Relaxed structures from a DFT study of an adatom of Au on free-standing monolayer h-BN

They can include metastable forms and reference structures, such as a clean host or a free molecule. Learned potentials proposed many of the starting structures, and made any amorphous part.

A slab (AuB81N81, charge -1), relaxed in HSE06:
163
Lattice="22.4557 0 0 -11.2278 19.4472 0 0 0 16" pbc="T T F"
B 7.478 0.005 6.62
B 9.977 0.007 6.587
B 12.475 0.007 6.573
B 14.974 0.007 6.576
B 17.472 0.005 6.604
N 4.989 1.449 6.649
N 7.484 1.449 6.619
N 9.98 1.449 6.593
N 12.475 1.449 6.578
N 14.971 1.449 6.577
N 17.467 1.448 6.594
N 19.962 1.449 6.628
N 0 1.452 6.647
B -1.242 2.165 6.622
B 1.248 2.165 6.638
B 3.737 2.165 6.641
B 6.231 2.165 6.629
B 8.729 2.167 6.608
B 11.227 2.168 6.589
B 13.724 2.168 6.58
B 16.222 2.167 6.583
B 18.72 2.165 6.601
N -1.247 3.612 6.59
N 1.248 3.613 6.603
N 3.742 3.612 6.613
N 6.237 3.61 6.617
N 8.732 3.61 6.609
N 11.228 3.61 6.597
N 13.723 3.61 6.585
N 16.219 3.61 6.578
N 18.714 3.61 6.581
B -2.492 4.328 6.579
B 0.001 4.328 6.588
B 2.494 4.328 6.601
B 4.987 4.328 6.612
B 7.482 4.329 6.614
B 9.979 4.33 6.607
B 12.475 4.33 6.595
B 14.972 4.33 6.583
B 17.469 4.329 6.577
N -2.495 5.772 6.567
N 0 5.773 6.572
N 2.495 5.773 6.587
N 4.99 5.772 6.604
N 7.485 5.771 6.614
N 9.98 5.771 6.614
N 12.475 5.771 6.604
N 14.971 5.771 6.587
N 17.466 5.771 6.572
B -3.741 6.491 6.568
B -1.246 6.49 6.566
B 1.248 6.49 6.576
B 3.742 6.49 6.593
B 6.236 6.491 6.61
B 8.732 6.492 6.618
B 11.227 6.493 6.616
B 13.723 6.493 6.601
B 16.219 6.492 6.582
N -3.742 7.932 6.566
N -1.247 7.932 6.56
N 1.248 7.933 6.569
N 3.742 7.932 6.588
N 6.237 7.932 6.609
N 8.732 7.932 6.623
N 11.228 7.932 6.626
N 13.723 7.932 6.612
N 16.218 7.932 6.586
B -4.99 8.653 6.578
B -2.495 8.652 6.562
B 0 8.652 6.563
B 2.495 8.652 6.577
B 4.99 8.652 6.599
B 7.485 8.653 6.619
B 9.98 8.655 6.632
B 12.475 8.656 6.629
B 14.971 8.655 6.605
N -4.989 10.092 6.582
N -2.494 10.092 6.562
N 0 10.093 6.56
N 2.495 10.093 6.573
N 4.989 10.092 6.596
N 7.484 10.092 6.621
N 9.98 10.093 6.641
N 12.475 10.093 6.646
N 14.971 10.093 6.616
B -6.238 10.817 6.605
B -3.743 10.814 6.573
B -1.248 10.813 6.56
B 1.247 10.813 6.565
B 3.743 10.813 6.583
B 6.238 10.814 6.609
B 8.733 10.816 6.636
B 13.723 10.82 6.644
N -6.236 12.253 6.614
N -3.741 12.252 6.576
N -1.247 12.253 6.559
N 1.247 12.253 6.561
N 3.742 12.253 6.579
N 6.236 12.252 6.606
N 8.731 12.253 6.64
B -4.992 12.976 6.599
B -2.496 12.974 6.568
B 0 12.973 6.559
B 2.495 12.973 6.568
B 4.991 12.974 6.591
B 7.486 12.976 6.625
N -4.988 14.413 6.608
N -2.494 14.413 6.571
N 0 14.413 6.559
N 2.495 14.413 6.565
N 4.989 14.413 6.587
N 7.483 14.412 6.625
B -6.242 15.137 6.649
B -3.745 15.134 6.593
B -1.249 15.134 6.566
B 1.247 15.134 6.561
B 3.744 15.134 6.574
B 6.24 15.134 6.606
N -3.742 16.574 6.6
N -1.247 16.574 6.57
N 1.248 16.574 6.562
N 3.742 16.574 6.572
N 6.237 16.573 6.603
B -4.997 17.293 6.635
B -2.499 17.293 6.588
B -0.001 17.294 6.567
B 2.496 17.294 6.567
B 4.994 17.293 6.587
B 7.492 17.292 6.634
N -4.991 18.735 6.644
N -2.496 18.735 6.595
N 0 18.735 6.572
N 2.495 18.735 6.568
N 4.991 18.735 6.585
N 7.486 18.735 6.633
B 0.012 0.002 6.733
B 2.483 0.002 6.738
B 4.979 0.002 6.681
B 19.972 0.002 6.667
N 2.495 1.453 6.655
B 11.228 10.82 6.656
N 11.227 12.254 6.678
N 13.723 12.254 6.668
B -7.487 12.981 6.652
B 9.981 12.981 6.668
B 12.475 12.987 6.705
N -7.482 14.413 6.668
N 9.977 14.412 6.679
B 8.737 15.136 6.66
N -6.235 16.573 6.659
N 8.73 16.573 6.662
B -7.498 17.288 6.742
B 9.993 17.288 6.741
N -7.485 18.736 6.736
N 9.98 18.736 6.729
N 12.475 14.414 6.755
B -8.733 15.149 6.752
B 11.228 15.149 6.756
N -8.722 16.569 6.809
N 11.217 16.569 6.81
N -9.98 18.748 6.8
B -9.98 17.297 7.132
Au -9.98 17.307 9.441

A slab (AuB81N81, charge +1), relaxed in rev-vdW-DF2:
163
Lattice="22.5838 0 0 -11.2919 19.5581 0 0 0 16" pbc="T T F"
B 7.531 0.002 6.719
B 10.037 0.001 6.71
B 12.544 0.002 6.72
N 5.02 1.45 6.743
N 7.529 1.449 6.711
N 10.037 1.449 6.702
N 12.546 1.449 6.712
N 15.054 1.45 6.744
B 6.278 2.175 6.72
B 8.784 2.175 6.701
B 11.291 2.175 6.701
B 13.797 2.175 6.721
N 3.766 3.623 6.743
N 6.274 3.623 6.711
N 8.783 3.622 6.695
N 11.292 3.622 6.695
N 13.8 3.622 6.711
N 16.309 3.623 6.744
B 5.023 4.349 6.72
B 7.53 4.348 6.698
B 10.037 4.347 6.691
B 12.544 4.348 6.699
B 15.052 4.349 6.72
N 2.51 5.795 6.735
N 5.02 5.795 6.711
N 7.528 5.795 6.694
N 10.037 5.795 6.688
N 12.546 5.795 6.694
N 15.055 5.795 6.711
N 17.564 5.795 6.735
B -3.766 6.521 6.739
B 1.257 6.521 6.739
B 3.767 6.521 6.719
B 6.275 6.52 6.701
B 8.783 6.519 6.691
B 11.291 6.519 6.691
B 13.799 6.52 6.701
B 16.308 6.521 6.719
N -3.764 7.967 6.729
N -1.255 7.966 6.737
N 1.255 7.967 6.729
N 3.765 7.968 6.715
N 6.274 7.968 6.702
N 8.783 7.968 6.694
N 11.292 7.968 6.694
N 13.801 7.968 6.701
N 16.31 7.968 6.715
B -5.02 8.693 6.721
B -2.51 8.693 6.73
B 0.001 8.693 6.73
B 2.51 8.693 6.721
B 5.019 8.692 6.709
B 7.529 8.691 6.701
B 10.037 8.69 6.698
B 12.546 8.691 6.7
B 15.055 8.692 6.709
N -5.019 10.141 6.721
N -2.51 10.141 6.726
N 0 10.141 6.726
N 2.51 10.141 6.721
N 5.019 10.141 6.715
N 7.528 10.14 6.711
N 10.037 10.14 6.71
N 12.546 10.14 6.71
N 15.055 10.141 6.714
B -6.274 10.865 6.72
B -3.764 10.866 6.724
B -1.255 10.865 6.726
B 1.255 10.866 6.725
B 3.764 10.865 6.721
B 6.273 10.862 6.719
B 8.782 10.861 6.719
B 11.292 10.861 6.719
B 13.801 10.862 6.718
N -6.274 12.315 6.729
N -3.765 12.315 6.726
N -1.255 12.314 6.726
N 1.255 12.315 6.727
N 3.765 12.315 6.73
N 6.274 12.314 6.736
N 8.783 12.313 6.743
N 11.292 12.313 6.742
N 13.801 12.314 6.734
B -7.527 13.036 6.739
B -5.019 13.038 6.73
B -2.51 13.039 6.726
B 0 13.039 6.727
B 2.509 13.038 6.732
B 5.018 13.036 6.741
N -5.02 14.488 6.736
N -2.51 14.488 6.727
N 0.001 14.488 6.727
N 2.511 14.488 6.739
B -3.763 15.212 6.73
B -1.255 15.212 6.725
B 1.254 15.212 6.732
N -3.765 16.662 6.729
N -1.255 16.661 6.722
N 1.255 16.662 6.731
B -5.016 17.386 6.739
B -2.509 17.386 6.721
B -0.001 17.386 6.722
B 2.507 17.386 6.742
N -5.018 18.835 6.735
N -2.509 18.834 6.715
N 0 18.834 6.716
N 2.509 18.835 6.737
B 2.524 0.006 6.821
B 5.025 0.003 6.751
B 15.05 0.003 6.753
B 17.551 0.006 6.824
N 2.512 1.45 6.807
N 17.563 1.45 6.808
B 1.267 2.183 6.822
B 3.772 2.178 6.762
B 16.302 2.178 6.763
B 18.808 2.183 6.823
N -1.255 3.619 6.816
N 1.257 3.622 6.783
N 18.818 3.622 6.783
B -2.513 4.351 6.786
B 0.003 4.351 6.785
B 2.515 4.35 6.751
B 17.56 4.35 6.752
N -2.51 5.793 6.758
N 0 5.793 6.758
B -1.255 6.521 6.751
B 7.527 13.032 6.752
B 10.037 13.029 6.761
B 12.547 13.032 6.75
N -7.53 14.488 6.757
N 5.021 14.488 6.76
N 7.528 14.486 6.784
N 10.037 14.485 6.806
N 12.546 14.486 6.781
B -8.781 15.207 6.784
B -6.272 15.211 6.75
B 3.763 15.211 6.753
B 6.271 15.207 6.788
B 8.78 15.196 6.822
B 11.294 15.196 6.82
N -8.785 16.662 6.815
N -6.275 16.662 6.757
N 3.766 16.662 6.761
N 6.276 16.662 6.82
B -7.522 17.386 6.785
B 5.013 17.386 6.789
N -7.527 18.835 6.782
N 5.017 18.835 6.785
N 0.003 1.451 6.894
N 20.072 1.451 6.895
B -1.255 2.183 6.873
N 8.782 16.657 6.896
N 11.292 16.657 6.893
B -10.028 17.38 6.871
B 7.519 17.38 6.875
N -10.034 18.835 6.892
N 7.525 18.835 6.896
B 0.044 0.025 6.987
B 20.031 0.025 6.989
B 10.037 17.334 6.988
N 10.037 18.834 7.196
Au 10.042 18.832 9.312

A slab (AuB81N81, net moment 1 μB), relaxed in r2SCAN+rVV10:
163
Lattice="22.4948 0 0 -11.2474 19.4811 0 0 0 16" pbc="T T F"
N 11.248 3.608 6.748
N 13.747 3.608 6.748
B 9.998 4.329 6.749
B 12.497 4.329 6.746
B 14.996 4.329 6.75
N 9.998 5.772 6.747
N 12.497 5.772 6.745
N 14.996 5.772 6.748
B 8.748 6.494 6.749
B 11.247 6.494 6.746
B 13.747 6.494 6.747
N 8.748 7.937 6.749
N 11.247 7.937 6.747
N 13.747 7.937 6.749
B 9.998 8.658 6.75
B 2.516 0.01 6.837
B 5.003 0.001 6.784
B 7.5 0 6.768
B 9.998 0 6.759
B 12.497 0 6.755
B 14.996 0 6.757
B 17.494 0 6.767
B 19.991 0.001 6.783
B 22.478 0.01 6.836
N -0.002 1.446 6.794
N 2.501 1.446 6.794
N 5 1.444 6.78
N 7.499 1.443 6.765
N 9.998 1.443 6.755
N 12.497 1.443 6.751
N 14.996 1.443 6.754
N 17.495 1.443 6.764
N 19.994 1.444 6.78
B -1.253 2.168 6.783
B 1.25 2.167 6.793
B 3.753 2.168 6.782
B 6.25 2.166 6.77
B 8.749 2.165 6.758
B 11.248 2.165 6.751
B 13.747 2.165 6.751
B 16.245 2.165 6.758
B 18.744 2.166 6.77
N -1.251 3.609 6.773
N 1.25 3.608 6.779
N 3.75 3.609 6.772
N 6.249 3.608 6.763
N 8.748 3.608 6.754
N 16.246 3.608 6.754
N 18.745 3.608 6.764
B -2.501 4.33 6.767
B -0.001 4.33 6.774
B 2.5 4.33 6.773
B 5 4.33 6.765
B 7.499 4.33 6.756
B 17.495 4.33 6.758
N -2.5 5.773 6.762
N 0 5.772 6.767
N 2.5 5.772 6.766
N 4.999 5.773 6.76
N 7.499 5.772 6.752
N 17.496 5.772 6.755
B -3.75 6.494 6.758
B -1.25 6.494 6.764
B 1.25 6.494 6.766
B 3.749 6.494 6.761
B 6.249 6.494 6.755
B 16.246 6.494 6.752
N -3.749 7.937 6.757
N -1.25 7.937 6.761
N 1.25 7.937 6.761
N 3.749 7.937 6.758
N 6.249 7.937 6.753
N 16.246 7.937 6.753
B -4.999 8.658 6.756
B -2.5 8.658 6.76
B 0 8.658 6.761
B 2.499 8.658 6.759
B 4.999 8.658 6.755
B 7.498 8.658 6.752
B 12.497 8.658 6.75
B 14.996 8.658 6.753
N -4.999 10.101 6.759
N -2.499 10.101 6.76
N 0 10.101 6.76
N 2.499 10.101 6.758
N 4.999 10.101 6.755
N 7.498 10.101 6.754
N 9.998 10.101 6.754
N 12.497 10.101 6.755
N 14.997 10.101 6.757
B -6.248 10.822 6.761
B -3.749 10.823 6.761
B -1.25 10.823 6.761
B 1.25 10.823 6.759
B 3.749 10.823 6.757
B 6.249 10.823 6.756
B 8.748 10.822 6.756
B 11.247 10.822 6.758
B 13.747 10.822 6.76
N -6.248 12.265 6.766
N -3.749 12.266 6.764
N -1.25 12.266 6.762
N 1.25 12.266 6.759
N 3.749 12.266 6.758
N 6.248 12.266 6.759
N 8.748 12.265 6.761
N 11.247 12.265 6.765
N 13.747 12.265 6.767
B -7.498 12.986 6.77
B -4.999 12.987 6.768
B -2.499 12.987 6.764
B 0 12.987 6.761
B 2.499 12.987 6.759
B 4.999 12.987 6.76
B 7.498 12.987 6.762
B 9.997 12.986 6.767
B 12.497 12.985 6.772
N -7.498 14.429 6.776
N -4.999 14.43 6.772
N -2.499 14.43 6.766
N 0 14.43 6.761
N 2.499 14.43 6.759
N 4.999 14.43 6.762
N 7.498 14.43 6.767
N 9.997 14.429 6.773
N 12.497 14.429 6.782
B -8.747 15.147 6.785
B 11.246 15.147 6.784
B -6.248 15.151 6.778
B -3.749 15.152 6.77
B -1.25 15.152 6.764
B 1.25 15.152 6.76
B 3.749 15.152 6.761
B 6.248 15.152 6.766
B 8.747 15.151 6.774
N -8.746 16.592 6.796
N -6.248 16.595 6.783
N -3.749 16.595 6.771
N -1.25 16.595 6.763
N 1.25 16.595 6.759
N 3.749 16.595 6.76
N 6.248 16.595 6.767
N 8.748 16.595 6.78
N 11.245 16.592 6.795
B -7.496 17.315 6.796
B -4.998 17.317 6.777
B -2.499 17.317 6.766
B 0 17.317 6.76
B 2.499 17.317 6.759
B 4.998 17.317 6.763
B 7.497 17.317 6.774
B 9.995 17.315 6.794
B 12.497 17.297 6.837
N -7.494 18.759 6.795
N -4.997 18.76 6.775
N -2.499 18.76 6.764
N 0 18.76 6.757
N 2.499 18.76 6.756
N 4.998 18.76 6.762
N 7.497 18.76 6.773
N 9.994 18.759 6.794
N -9.998 18.76 6.869
Au -9.995 18.759 9.255

A slab (AuB81N81, net moment 1 μB), relaxed in rev-vdW-DF2:
163
Lattice="22.5838 0 0 -11.2919 19.5581 0 0 0 16" pbc="T T F"
B 5.024 0.001 6.744
B 20.07 0.001 6.744
N -0.002 1.452 6.729
N 2.511 1.452 6.73
B -1.258 2.177 6.744
B 1.255 2.176 6.737
B 3.768 2.176 6.744
N 1.255 3.623 6.747
B -8.781 15.207 6.744
B 11.291 15.207 6.743
N -8.781 16.657 6.73
N -6.272 16.66 6.747
N 8.782 16.66 6.747
N 11.29 16.657 6.729
B -7.525 17.384 6.736
B 10.035 17.383 6.736
N -7.524 18.834 6.73
N 10.033 18.834 6.729
B 2.525 0.009 6.762
B 7.53 0.001 6.775
B 10.038 0 6.801
B 12.547 0 6.811
B 15.055 0 6.802
B 17.563 0.001 6.776
B 22.568 0.009 6.761
N 5.021 1.45 6.751
N 7.529 1.449 6.78
N 10.038 1.449 6.804
N 12.547 1.449 6.813
N 15.055 1.449 6.805
N 17.564 1.449 6.782
N 20.073 1.45 6.751
B 6.276 2.174 6.771
B 8.784 2.174 6.796
B 11.292 2.173 6.812
B 13.801 2.173 6.812
B 16.309 2.174 6.798
B 18.818 2.174 6.772
N -1.256 3.624 6.756
N 3.765 3.624 6.755
N 6.275 3.623 6.78
N 8.783 3.622 6.802
N 11.292 3.622 6.815
N 13.801 3.622 6.816
N 16.31 3.622 6.804
N 18.819 3.623 6.782
B -2.511 4.348 6.776
B -0.001 4.348 6.76
B 2.51 4.348 6.76
B 5.02 4.348 6.774
B 7.529 4.347 6.795
B 10.038 4.347 6.811
B 12.547 4.346 6.817
B 15.055 4.347 6.813
B 17.564 4.347 6.798
N -2.51 5.796 6.79
N 0 5.796 6.778
N 2.51 5.796 6.778
N 5.019 5.796 6.788
N 7.529 5.795 6.802
N 10.038 5.795 6.814
N 12.547 5.795 6.819
N 15.056 5.795 6.816
N 17.565 5.795 6.805
B -3.765 6.52 6.802
B -1.255 6.52 6.791
B 1.255 6.52 6.786
B 3.765 6.52 6.789
B 6.274 6.52 6.799
B 8.783 6.52 6.81
B 11.292 6.519 6.817
B 13.801 6.519 6.817
B 16.31 6.52 6.812
N -3.764 7.968 6.808
N -1.255 7.968 6.803
N 1.255 7.968 6.799
N 3.764 7.968 6.801
N 6.274 7.968 6.806
N 8.783 7.968 6.811
N 11.292 7.968 6.814
N 13.801 7.968 6.815
N 16.31 7.968 6.813
B -5.019 8.692 6.811
B -2.509 8.693 6.808
B 0 8.693 6.805
B 2.509 8.693 6.804
B 5.019 8.693 6.806
B 7.528 8.692 6.808
B 10.037 8.692 6.81
B 12.547 8.692 6.811
B 15.056 8.692 6.812
N -5.018 10.141 6.808
N -2.509 10.141 6.811
N 0 10.141 6.812
N 2.509 10.141 6.811
N 5.019 10.141 6.809
N 7.528 10.141 6.805
N 10.037 10.14 6.802
N 12.547 10.14 6.801
N 15.056 10.14 6.804
B -6.273 10.865 6.801
B -3.764 10.865 6.808
B -1.255 10.866 6.813
B 1.255 10.866 6.814
B 3.764 10.866 6.811
B 6.273 10.865 6.806
B 8.782 10.865 6.799
B 11.292 10.864 6.795
B 13.801 10.864 6.796
N -6.273 12.313 6.789
N -3.764 12.314 6.803
N -1.254 12.314 6.813
N 1.255 12.314 6.815
N 3.764 12.314 6.811
N 6.273 12.314 6.8
N 8.782 12.313 6.787
N 11.292 12.313 6.779
N 13.801 12.313 6.78
B -7.527 13.036 6.775
B -5.018 13.038 6.791
B -2.509 13.038 6.806
B 0 13.039 6.814
B 2.509 13.039 6.813
B 5.018 13.038 6.804
B 7.528 13.038 6.789
B 10.037 13.036 6.774
B 12.547 13.036 6.77
N -7.527 14.485 6.756
N -5.018 14.487 6.779
N -2.509 14.487 6.801
N 0 14.487 6.813
N 2.509 14.487 6.812
N 5.018 14.487 6.799
N 7.528 14.487 6.777
N 10.036 14.485 6.755
N 12.547 14.485 6.75
B -6.272 15.21 6.76
B -3.763 15.211 6.786
B -1.254 15.212 6.806
B 1.255 15.212 6.813
B 3.764 15.212 6.805
B 6.273 15.211 6.785
B 8.782 15.21 6.759
N -3.763 16.66 6.779
N -1.254 16.661 6.803
N 1.255 16.661 6.811
N 3.764 16.661 6.802
N 6.273 16.661 6.778
B -5.017 17.385 6.76
B -2.508 17.385 6.791
B 0 17.385 6.808
B 2.509 17.385 6.808
B 5.018 17.385 6.79
B 7.526 17.385 6.76
B 12.547 17.367 6.762
N -10.037 18.834 6.786
N -5.016 18.834 6.756
N -2.508 18.834 6.789
N 0 18.834 6.808
N 2.509 18.834 6.808
N 5.017 18.834 6.79
N 7.526 18.834 6.756
Au -10.036 18.831 9.271

A slab (AuB81N81, charge -1), relaxed in rev-vdW-DF2:
163
Lattice="22.5838 0 0 -11.2919 19.5581 0 0 0 16" pbc="T T F"
B 7.525 -0.002 6.626
B 10.036 -0.001 6.61
B 12.548 -0.001 6.61
B 15.059 -0.002 6.626
N 7.527 1.448 6.628
N 10.037 1.448 6.611
N 12.547 1.448 6.611
N 15.056 1.448 6.627
B 6.266 2.17 6.646
B 8.78 2.171 6.62
B 11.292 2.172 6.611
B 13.804 2.171 6.618
B 16.317 2.17 6.644
N 6.272 3.621 6.639
N 8.782 3.621 6.619
N 11.292 3.621 6.611
N 13.802 3.621 6.617
N 16.312 3.621 6.637
B 5.012 4.342 6.645
B 7.524 4.344 6.627
B 10.036 4.345 6.615
B 12.548 4.345 6.614
B 15.06 4.344 6.624
B 17.572 4.342 6.642
N -2.509 5.797 6.627
N 0 5.798 6.629
N 2.509 5.797 6.63
N 5.017 5.795 6.627
N 7.527 5.795 6.621
N 10.037 5.795 6.615
N 12.547 5.795 6.613
N 15.057 5.795 6.617
N 17.566 5.795 6.624
B -3.761 6.517 6.62
B -1.253 6.517 6.621
B 1.253 6.517 6.622
B 3.761 6.517 6.624
B 6.27 6.518 6.621
B 8.781 6.519 6.618
B 11.292 6.519 6.616
B 13.803 6.519 6.615
B 16.314 6.518 6.618
N -3.763 7.969 6.608
N -1.254 7.97 6.606
N 1.254 7.97 6.607
N 3.763 7.969 6.612
N 6.272 7.968 6.616
N 8.782 7.968 6.618
N 11.292 7.968 6.619
N 13.802 7.968 6.616
N 16.311 7.968 6.611
B -5.017 8.692 6.608
B -2.508 8.692 6.604
B 0 8.692 6.603
B 2.508 8.692 6.607
B 5.017 8.692 6.613
B 7.527 8.693 6.619
B 10.037 8.694 6.623
B 12.547 8.694 6.621
B 15.057 8.693 6.615
N -5.018 10.142 6.606
N -2.509 10.142 6.598
N 0 10.143 6.596
N 2.509 10.142 6.601
N 5.018 10.142 6.61
N 7.527 10.142 6.622
N 10.037 10.142 6.631
N 12.547 10.142 6.629
N 15.056 10.142 6.618
B -6.273 10.867 6.614
B -3.763 10.866 6.602
B -1.254 10.866 6.596
B 1.254 10.866 6.597
B 3.763 10.866 6.606
B 6.273 10.867 6.619
B 8.782 10.869 6.632
B 11.292 10.87 6.639
B 13.801 10.869 6.629
N -6.272 12.314 6.618
N -3.763 12.314 6.602
N -1.254 12.315 6.594
N 1.254 12.315 6.596
N 3.763 12.314 6.606
N 6.272 12.314 6.623
N 8.782 12.315 6.643
N 13.802 12.315 6.64
B -7.528 13.043 6.635
B -5.019 13.04 6.612
B -2.509 13.039 6.599
B 0 13.039 6.595
B 2.509 13.039 6.602
B 5.019 13.04 6.617
B 7.528 13.043 6.638
N -7.526 14.487 6.644
N -5.017 14.487 6.617
N -2.508 14.487 6.6
N 0 14.487 6.596
N 2.508 14.487 6.603
N 5.017 14.487 6.62
N 7.526 14.487 6.647
B -6.274 15.214 6.634
B -3.764 15.212 6.61
B -1.255 15.212 6.599
B 1.255 15.212 6.6
B 3.764 15.212 6.613
B 6.274 15.214 6.637
N -6.27 16.659 6.642
N -3.762 16.659 6.614
N -1.254 16.66 6.602
N 1.254 16.66 6.602
N 3.762 16.659 6.616
N 6.27 16.659 6.644
B -5.021 17.385 6.631
B -2.51 17.384 6.61
B 0 17.384 6.603
B 2.51 17.384 6.611
B 5.021 17.385 6.633
N -5.017 18.832 6.636
N -2.509 18.833 6.613
N 0 18.833 6.605
N 2.509 18.833 6.613
N 5.017 18.832 6.636
N 2.509 1.449 6.743
N 5.018 1.448 6.668
N 17.566 1.448 6.666
N 20.075 1.449 6.741
B -1.242 2.166 6.74
B 1.242 2.166 6.741
B 3.752 2.166 6.696
B 18.832 2.166 6.694
N -1.254 3.625 6.668
N 1.254 3.625 6.669
N 3.763 3.622 6.665
N 18.821 3.622 6.662
B -2.503 4.342 6.654
B 0 4.342 6.659
B 2.503 4.342 6.656
N 11.292 12.316 6.655
B 10.038 13.046 6.661
B 12.546 13.046 6.659
N 10.037 14.489 6.682
N 12.547 14.489 6.681
B -8.784 15.219 6.671
B 8.784 15.219 6.672
B 11.292 15.225 6.71
N -8.779 16.659 6.683
N 8.779 16.659 6.684
B -7.532 17.387 6.671
B 7.531 17.387 6.672
N -7.525 18.832 6.678
N 7.525 18.832 6.678
B -8.795 19.551 6.746
B -6.28 19.555 6.662
B 6.28 19.555 6.661
B 8.795 19.551 6.745
N 0 1.462 6.794
N 11.292 16.661 6.754
B -10.037 17.399 6.752
B 10.037 17.399 6.752
N -10.026 18.828 6.801
N 10.026 18.828 6.8
B 0 0.001 7.123
Au -0.001 0.007 9.406
